Relaxed crystal structures

CuTi6N3S6 (P-31m), relaxed in r2SCAN:
{"group": "P-31m", "cell": {"a": 5.528, "c": 8.669}, "sites": [["N", "1a", 0, 0, 0], ["N", "2c", "1/3", "2/3", 0], ["Ti", "6k", 0.3352, 0, 0.1322], ["S", "6k", 0.6688, 0, 0.3109], ["Cu", "1b", 0, 0, 0.5]]}

Au2Hf2Ti2N3 (P-3m1), no spin, relaxed in r2SCAN:
{"group": "P-3m1", "cell": {"a": 3.139, "c": 13.959}, "sites": [["N", "1a", 0, 0, 0], ["Hf", "2d", "1/3", "2/3", 0.0974], ["N", "2d", "1/3", "2/3", 0.8097], ["Ti", "2c", 0, 0, 0.2693], ["Au", "2d", "1/3", "2/3", 0.4179]]}

KTi8O8N4 (P-3m1), relaxed in r2SCAN:
{"group": "P-3m1", "cell": {"a": 5.945, "c": 8.987}, "sites": [["N", "1a", 0, 0, 0], ["N", "3e", 0.5, 0, 0], ["Ti", "6i", 0.1678, 0.8322, 0.1372], ["Ti", "2d", "1/3", "2/3", 0.8591], ["O", "6i", 0.8353, 0.1647, 0.2496], ["O", "2d", "1/3", "2/3", 0.2471], ["K", "1b", 0, 0, 0.5]]}

Pt2Ti13N12 (P-3m1), relaxed in r2SCAN:
{"group": "P-3m1", "cell": {"a": 2.981, "c": 35.732}, "sites": [["Ti", "1a", 0, 0, 0], ["N", "2d", "1/3", "2/3", 0.0343], ["Ti", "2d", "1/3", "2/3", 0.9314], ["N", "2c", 0, 0, 0.1028], ["Ti", "2d", "1/3", "2/3", 0.1369], ["N", "2d", "1/3", "2/3", 0.8287], ["Ti", "2c", 0, 0, 0.2059], ["N", "2d", "1/3", "2/3", 0.24], ["Ti", "2d", "1/3", "2/3", 0.7262], ["N", "2c", 0, 0, 0.3084], ["Ti", "2d", "1/3", "2/3", 0.3434], ["N", "2d", "1/3", "2/3", 0.6225], ["Ti", "2c", 0, 0, 0.4096], ["Pt", "2d", "1/3", "2/3", 0.467]]}

Ti4Pt2C2N (P-3m1), relaxed in PBEsol:
{"group": "P-3m1", "cell": {"a": 2.962, "c": 13.789}, "sites": [["N", "1a", 0, 0, 0], ["Ti", "2d", "1/3", "2/3", 0.0902], ["C", "2d", "1/3", "2/3", 0.8184], ["Ti", "2c", 0, 0, 0.2662], ["Pt", "2d", "1/3", "2/3", 0.4156]]}

Pt2Ti13N12 (R-3m), relaxed in r2SCAN:
{"group": "R-3m", "cell": {"a": 2.984, "c": 106.985}, "sites": [["Ti", "3a", 0, 0, 0], ["N", "6c", 0, 0, 0.3219], ["Ti", "6c", 0, 0, 0.3563], ["N", "6c", 0, 0, 0.0343], ["Ti", "6c", 0, 0, 0.2876], ["N", "6c", 0, 0, 0.3906], ["Ti", "6c", 0, 0, 0.0688], ["N", "6c", 0, 0, 0.2532], ["Ti", "6c", 0, 0, 0.4248], ["N", "6c", 0, 0, 0.103], ["Ti", "6c", 0, 0, 0.2187], ["N", "6c", 0, 0, 0.4594], ["Ti", "6c", 0, 0, 0.1368], ["Pt", "6c", 0, 0, 0.1775]]}

Pt2Ti13N12 (I4/mmm), relaxed in r2SCAN:
{"group": "I4/mmm", "cell": {"a": 2.979, "c": 63.864}, "sites": [["Ti", "2a", 0, 0, 0], ["N", "4e", 0, 0, 0.068], ["Ti", "4e", 0, 0, 0.1004], ["N", "4e", 0, 0, 0.1339], ["Ti", "4e", 0, 0, 0.167], ["N", "4e", 0, 0, 0.2002], ["Ti", "4e", 0, 0, 0.2333], ["N", "4e", 0, 0, 0.2665], ["Ti", "4e", 0, 0, 0.2998], ["N", "4e", 0, 0, 0.3331], ["Ti", "4e", 0, 0, 0.3663], ["N", "4e", 0, 0, 0.4], ["Ti", "4e", 0, 0, 0.4335], ["Pt", "4e", 0, 0, 0.4757]]}
